Relaxed crystal structures

ScHfTaO6 (P321), relaxed in r2SCAN:
{"group": "P321", "cell": {"a": 8.901, "c": 4.644}, "sites": [["Sc", "1a", 0, 0, 0], ["Sc", "2d", "1/3", "2/3", 0.4994], ["Hf", "3e", 0.6366, 0, 0], ["Ta", "3f", 0.3041, 0, 0.5], ["O", "6g", 0.1036, 0.5336, 0.7312], ["O", "6g", 0.1111, 0.8826, 0.7618], ["O", "6g", 0.216, 0.7837, 0.2675]]}

MgTa2O6 (P321), relaxed in r2SCAN:
{"group": "P321", "cell": {"a": 8.681, "c": 4.549}, "sites": [["Mg", "1a", 0, 0, 0], ["Mg", "2d", "1/3", "2/3", 0.4937], ["Ta", "3e", 0.636, 0, 0], ["Ta", "3f", 0.301, 0, 0.5], ["O", "6g", 0.1017, 0.5414, 0.7379], ["O", "6g", 0.1095, 0.8793, 0.7647], ["O", "6g", 0.2109, 0.779, 0.2584]]}
